Relaxed point defects in N2H14SiC4F6 (P-1)

Each is one defect in a periodic cell, named by the atoms that it adds and removes. Nearby atoms may have rearranged, and its site needn't be the most stable one. Unless it was free, the lattice is the bulk crystal's, which may come from another functional.

B in place of one C atom (BC15F24H56N8Si4, charge +1), loosely relaxed in r2SCAN+rVV10:
108
Lattice="3.6562 4.963 7.5921 3.9043 -5.0951 7.5299 11.16 -0.0156 -0.0468" pbc="T T T"
F 3.982 -0.5 1.029
F 6.501 -0.655 1.128
F 1.685 -0.527 1.129
F 10.286 -0.646 1.281
B 2.844 0.224 1.599
C 8.538 1.312 2.723
H 2.889 0.229 2.786
H 7.96 0.389 2.808
H 9.599 1.074 2.785
H 5.904 -1.754 3.447
H 11.549 -1.74 3.371
C 9.574 -2.524 3.744
C 3.943 -2.577 3.824
C 8.127 2.331 3.764
H 6.05 1.722 3.866
H 12.335 1.604 4.029
H 9.676 -0.472 4.438
H 4.041 -0.511 4.488
H 2.433 -1.239 4.64
H 8.062 -1.205 4.581
H 5.879 -2.978 4.711
H 11.491 -2.918 4.684
C 3.503 -1.434 4.716
C 9.134 -1.396 4.653
H 8.421 1.924 4.738
H 3.314 2.709 4.993
N 9.399 -1.712 6.083
N 3.77 -1.722 6.151
H 5.941 2.152 6.242
N 6.409 3.075 6.161
N 12.049 3.109 6.212
H 4.774 -1.868 6.331
H 10.408 -1.822 6.269
H 8.907 -2.57 6.354
H 14.4 -2.554 6.419
H 11.547 2.22 6.378
H 13.04 2.945 6.425
H 7.402 2.954 6.397
F 6.56 -1.532 6.531
F 5.386 0.568 6.504
F 10.979 0.61 6.462
F 12.145 -1.515 6.593
F 7.801 0.539 6.582
F 13.394 0.554 6.573
F 13.674 -4.552 6.691
H 3.466 -0.913 6.707
H 9.054 -0.943 6.67
F 9.081 3.545 6.802
H 5.993 3.691 6.86
H 11.701 3.825 6.854
F 3.764 3.529 6.992
Si 9.511 -5.019 7.459
H 6.742 -3.497 7.466
Si 6.567 -0.14 7.529
Si 12.137 -0.078 7.509
Si 14.991 -5.033 7.555
H 12.506 -3.904 8.148
H 15.232 0.699 8.347
H 9.653 0.853 8.308
F 9.426 -3.624 8.366
F 15.107 -3.628 8.439
F 10.876 -0.707 8.442
F 12.131 1.358 8.433
N 6.684 -3.466 8.488
F 5.314 -0.806 8.453
F 7.736 -0.841 8.525
F 6.547 1.287 8.474
F 13.291 -0.765 8.566
H 15.364 2.328 8.62
H 11.211 -3.056 8.723
H 5.791 -3.004 8.694
H 12.725 -2.365 8.749
H 9.725 2.471 8.715
H 7.425 -2.821 8.785
H 8.267 1.635 8.762
H 13.884 1.58 8.768
N 12.208 -3.252 8.881
N 14.898 1.474 8.932
N 9.282 1.571 8.939
H 10.248 -2.019 10.303
C 9.566 1.177 10.347
H 12.832 2.657 10.341
H 16.142 -2.191 10.364
H 10.642 1.002 10.401
H 16.267 0.981 10.411
C 15.192 1.162 10.356
H 7.17 2.565 10.424
H 9.046 0.229 10.504
H 14.666 0.228 10.57
H 7.407 -2.904 10.873
H 12.601 -1.835 11.141
H 7.108 -1.195 11.204
C 10.537 -2.449 11.268
C 9.118 2.243 11.325
C 14.749 2.275 11.281
C 16.504 -2.443 11.366
C 6.851 -2.216 11.509
H 12.769 1.497 11.667
H 7.16 1.444 11.777
H 14.677 -1.553 12.162
H 9.095 -1.159 12.248
C 15.756 -1.544 12.332
C 10.141 -1.445 12.329
H 10.756 -0.543 12.287
H 16.113 -0.514 12.276
F 11.999 0.565 14.025
F 8.625 0.526 14.135
F 14.452 0.426 14.153

B in place of one C atom (BC15F24H56N8Si4, atomic moments summing to 0.6 μB), loosely relaxed in r2SCAN+rVV10:
108
Lattice="3.6562 4.963 7.5921 3.9043 -5.0951 7.5299 11.16 -0.0156 -0.0468" pbc="T T T"
Si 5.586 -0.03 0.02
Si 11.138 -0.008 0.013
F 1.179 -0.7 1.038
F 9.922 -0.656 0.988
B 3.057 1.499 2.69
H 3.196 0.243 2.798
H 4.179 0.899 2.77
C 8.588 1.374 2.811
H 9.655 1.165 2.891
H 8.033 0.455 3.013
H 5.97 -1.797 3.471
H 11.601 -1.772 3.479
C 3.955 -2.514 3.78
C 9.586 -2.495 3.766
C 2.591 2.401 3.867
H 11.691 1.702 3.988
H 6.165 1.74 4.052
H 4.157 -0.52 4.632
H 9.736 -0.501 4.62
H 5.844 -3.082 4.67
H 11.468 -3.053 4.687
H 2.506 -1.169 4.687
H 8.106 -1.197 4.675
H 8.558 2.253 4.728
C 3.563 -1.427 4.766
C 9.168 -1.424 4.754
H 2.906 1.969 4.822
N 9.394 -1.854 6.164
N 3.784 -1.846 6.178
N 12.05 3.182 6.234
N 6.442 3.297 6.199
H 8.919 -2.75 6.348
H 3.286 -2.726 6.382
H 4.789 -1.97 6.37
H 10.4 -1.964 6.366
F 6.513 -1.392 6.431
F 5.339 0.738 6.428
F 7.758 0.672 6.409
H 11.579 2.276 6.388
H 5.921 2.425 6.373
H 7.44 3.133 6.395
H 13.061 3.068 6.407
F 13.855 -4.399 6.54
F 5.101 -4.44 6.603
F 8.258 -4.397 6.608
F 10.674 -4.443 6.57
F 12.125 -1.519 6.577
F 13.376 0.538 6.576
F 10.96 0.615 6.561
F 9.202 3.541 6.64
F 3.622 3.557 6.701
H 9.022 -1.157 6.82
H 3.438 -1.119 6.814
H 11.695 3.849 6.927
H 6.108 4.011 6.855
Si 6.545 0.019 7.382
Si 12.157 -0.116 7.547
H 7.031 -3.871 8.079
H 9.679 0.965 8.201
H 12.587 -4.147 8.314
H 4.116 0.97 8.276
F 7.763 -0.704 8.355
F 5.347 -0.639 8.377
F 6.592 1.419 8.359
F 9.519 -3.732 8.529
F 15.075 -3.681 8.476
F 10.927 -0.768 8.507
F 13.351 -0.838 8.525
F 12.179 1.297 8.505
H 5.634 -3.171 8.625
H 7.044 -2.287 8.57
F 8.058 4.248 8.602
F 10.468 4.212 8.558
H 11.244 -3.26 8.72
H 12.749 -2.52 8.659
H 8.328 1.813 8.661
H 13.913 1.77 8.705
H 9.838 2.541 8.72
H 15.403 2.549 8.712
N 6.656 -3.222 8.778
N 12.249 -3.385 8.911
N 9.327 1.658 8.871
N 14.921 1.654 8.891
H 10.172 -2.097 10.348
H 10.58 0.924 10.346
H 16.231 0.968 10.347
C 9.522 1.175 10.266
C 15.165 1.194 10.286
H 15.812 -2.076 10.368
H 8.939 0.256 10.359
H 14.604 0.264 10.406
H 7.217 2.744 10.393
H 12.87 2.784 10.378
H 12.549 -1.662 10.947
C 12.069 -2.598 11.266
C 16.134 -2.451 11.346
C 10.555 -2.402 11.327
H 7.001 -1.716 11.316
C 9.12 2.218 11.292
C 14.754 2.242 11.303
H 7.108 1.51 11.648
H 12.736 1.522 11.603
H 10.698 -0.418 12.213
C 10.132 -1.345 12.329
H 14.637 -1.212 12.318
H 9.068 -1.117 12.25
H 16.258 -0.491 12.281
C 15.704 -1.427 12.379

B in place of one C atom (BC15F24H56N8Si4, charge +2, atomic moments summing to 0.7 μB), loosely relaxed in r2SCAN+rVV10:
108
Lattice="3.6562 4.963 7.5921 3.9043 -5.0951 7.5299 11.16 -0.0156 -0.0468" pbc="T T T"
Si 11.005 0.01 0.012
F 6.608 -0.567 0.987
F 3.904 -0.483 1.189
F 10.461 -0.63 1.379
B 3.04 0.43 1.749
F 1.928 -0.135 2.265
C 8.541 1.35 2.638
H 7.965 0.423 2.685
H 9.603 1.114 2.696
H 3.763 0.908 2.9
H 11.51 -1.764 3.376
H 5.81 -1.769 3.498
H 3.372 1.7 3.483
C 9.513 -2.508 3.722
C 8.122 2.326 3.716
H 6.061 1.69 3.855
C 12.52 2.499 3.85
C 2.851 2.643 4.04
H 12.178 1.492 4.115
H 3.792 -0.67 4.254
H 9.646 -0.435 4.342
H 8.02 -1.14 4.521
H 13.465 -1.573 4.593
C 9.091 -1.343 4.59
H 5.944 -3.003 4.74
H 11.403 -2.923 4.697
C 3.393 -1.604 4.663
H 8.428 1.887 4.675
H 3.259 2.476 5.04
N 9.367 -1.616 6.028
N 3.787 -1.607 6.098
N 6.452 3.039 6.145
H 4.811 -1.654 6.223
H 10.376 -1.746 6.203
N 11.947 3.089 6.185
H 8.852 -2.443 6.336
H 5.958 2.131 6.252
H 11.405 2.218 6.339
H 7.447 2.88 6.34
F 10.928 0.632 6.425
F 12.115 -1.484 6.543
H 3.46 -0.728 6.523
F 5.392 0.599 6.546
F 13.349 0.601 6.463
H 12.918 2.886 6.455
H 14.51 -2.387 6.57
F 6.581 -1.488 6.582
H 9.05 -0.813 6.586
F 7.813 0.579 6.669
F 9.102 3.607 6.753
H 6.094 3.689 6.846
H 11.599 3.819 6.808
F 3.528 3.452 6.966
Si 9.597 -4.943 7.333
Si 12.121 -0.044 7.446
H 6.952 -3.502 7.516
Si 6.56 -0.103 7.584
H 12.44 -3.782 8.055
F 14.993 -3.559 8.223
F 9.446 -3.598 8.289
H 9.674 0.911 8.305
F 10.887 -0.667 8.421
H 15.2 0.644 8.389
F 12.133 1.397 8.359
N 6.728 -3.358 8.508
H 5.743 -3.057 8.538
F 5.31 -0.794 8.492
F 13.304 -0.709 8.475
F 6.529 1.314 8.535
F 7.716 -0.815 8.616
H 11.229 -2.874 8.699
H 12.776 -2.287 8.706
H 15.406 2.264 8.656
H 9.748 2.518 8.743
N 12.211 -3.147 8.824
H 7.3 -2.539 8.784
H 13.882 1.594 8.756
H 8.294 1.675 8.81
N 14.883 1.441 8.954
N 9.313 1.614 8.962
H 10.219 -2.037 10.29
H 12.785 2.648 10.307
H 16.102 -2.367 10.36
H 10.723 1.077 10.391
C 15.121 1.13 10.389
C 9.638 1.187 10.353
H 9.18 0.203 10.474
H 16.188 0.92 10.478
H 7.129 2.184 10.511
H 14.559 0.214 10.59
H 7.197 -1.599 11.044
H 12.582 -1.827 11.125
C 10.528 -2.469 11.249
C 14.685 2.266 11.287
C 9.124 2.185 11.37
C 7.6 2.17 11.501
H 12.685 1.533 11.668
H 7.271 1.235 11.978
H 14.675 -1.522 12.067
H 16.18 -0.587 12.214
C 15.741 -1.58 12.298
C 10.148 -1.474 12.323
H 9.096 -1.189 12.268
H 10.758 -0.569 12.265
F 14.473 0.528 13.98
F 11.975 0.578 14.024
F 17.366 0.356 14.161
F 8.901 0.121 14.577

One Si vacancy (C20F30H70N10Si4), relaxed in r2SCAN+rVV10:
134
Lattice="-6.5702 0.07 -7.5493 0.2481 -10.0581 -0.0622 -7.0077 -15.1376 7.5146" pbc="T T T"
F -6.286 -8.395 -7.296
H -6.097 -4.272 -6.415
H -7.617 -3.588 -5.903
N -6.607 -3.689 -5.749
H -7.793 -8.798 -4.769
C -8.865 -8.618 -4.829
H -5.728 -7.174 -4.834
H -4.894 -3.295 -4.794
C -5.968 -3.139 -4.794
H -8.243 -12.075 -4.735
H -3.9 -9.64 -4.703
H -8.902 -6.581 -4.152
H -5.93 -11.387 -3.895
C -9.315 -7.552 -3.852
C -3.823 -7.625 -3.904
C -7.86 -12.374 -3.756
C -6.337 -12.403 -3.785
C -5.338 -7.443 -3.848
H -5.809 -8.389 -3.553
H -8.247 -13.374 -3.53
H -2.966 -3.318 -3.436
H -5.204 -5.431 -3.054
H -10.522 -15.492 -2.994
H -3.765 -11.162 -2.863
H -7.934 -10.399 -2.86
H -3.443 -7.912 -2.919
H -8.878 -7.801 -2.88
C -5.76 -6.354 -2.882
H -6.825 -6.137 -2.949
H -5.914 -12.77 -2.842
H -9.474 -11.265 -2.83
C -8.396 -11.379 -2.745
C -2.943 -1.288 -2.739
N -5.5 -6.749 -1.472
N -10.762 -16.799 -1.401
N -8.131 -11.812 -1.35
N -2.428 -11.725 -1.389
F -1.321 -9.013 -1.381
H -4.494 -6.869 -1.295
H -9.757 -16.917 -1.222
F -11.961 -14.318 -1.209
H -8.571 -12.724 -1.166
H -7.122 -11.887 -1.164
H -5.988 -7.625 -1.242
H -11.251 -17.666 -1.137
F -2.807 -6.37 -1.142
F -1.52 -4.356 -1.082
H -3.166 -2.54 -1.092
H -1.673 -1.802 -1.135
F -9.416 -19.419 -0.965
F -7.991 -16.51 -0.982
F -9.145 -14.391 -1.05
F -6.749 -14.444 -1.027
F -5.387 -11.462 -0.985
F -10.956 -11.382 -0.973
F -4.16 -9.402 -1.035
F -6.564 -9.343 -1.044
F -3.915 -4.22 -1.003
F -11.822 -19.303 -0.895
H -11.094 -16.034 -0.808
H -2.762 -10.988 -0.764
H -5.833 -6.017 -0.84
H -8.509 -11.133 -0.685
H -0.656 -8.771 -0.678
H -12.664 -13.986 -0.567
Si -5.364 -10.033 -0.052
Si -2.713 -5.036 -0.103
Si -10.617 -20.089 0.006
Si -7.966 -15.093 -0.044
H -0.666 -11.14 0.47
H -12.674 -16.355 0.581
H -4.821 -13.992 0.588
H -7.497 -19.109 0.743
H -10.568 -14.137 0.667
H -2.236 -9.091 0.711
F -1.508 -5.823 0.798
F -9.415 -20.906 0.906
F -6.766 -15.783 0.947
F -9.17 -15.724 0.938
F -7.943 -13.663 0.888
F -2.373 -13.744 0.876
F -6.581 -10.682 0.93
F -5.338 -8.616 0.885
F -3.914 -5.707 0.868
H -11.657 -23.324 1.039
H -10.163 -22.586 0.995
F -11.81 -20.77 0.985
F -10.522 -18.756 1.045
F -4.184 -10.735 0.953
H -2.078 -7.459 1.041
H -7.342 -17.501 1.145
H -6.208 -13.239 1.067
H -4.758 -12.402 1.069
F -1.369 -10.807 1.112
H -3.573 -8.208 1.125
H -8.836 -18.256 1.198
F -12.009 -16.112 1.284
N -10.902 -13.4 1.293
N -5.199 -13.314 1.253
N -2.568 -8.327 1.305
N -7.83 -18.376 1.375
C -10.387 -23.837 2.642
C -4.934 -13.747 2.648
H -3.855 -13.861 2.733
H -7.416 -12.356 2.745
C -7.569 -18.772 2.785
H -4.451 -17.325 2.783
H -9.887 -17.214 2.822
H -5.396 -14.727 2.763
H -9.565 -13.964 2.766
H -6.505 -18.989 2.852
H -2.808 -9.634 2.897
H -8.126 -19.695 2.957
H -10.364 -21.808 3.339
H -5.083 -11.751 3.433
H -7.521 -16.736 3.456
C -5.469 -12.752 3.66
C -6.992 -12.723 3.688
C -7.992 -17.683 3.751
C -4.015 -17.574 3.755
C -9.507 -17.5 3.807
H -7.4 -13.739 3.798
H -4.428 -18.545 4.055
H -9.43 -15.486 4.606
H -5.087 -13.05 4.638
C -7.362 -21.986 4.697
H -8.436 -21.831 4.698
H -7.601 -17.952 4.737
C -4.465 -16.507 4.732
H -5.537 -16.328 4.673
N -6.723 -21.436 5.652
H -5.712 -21.538 5.806
H -7.233 -20.854 6.318
F -7.044 -16.731 7.199
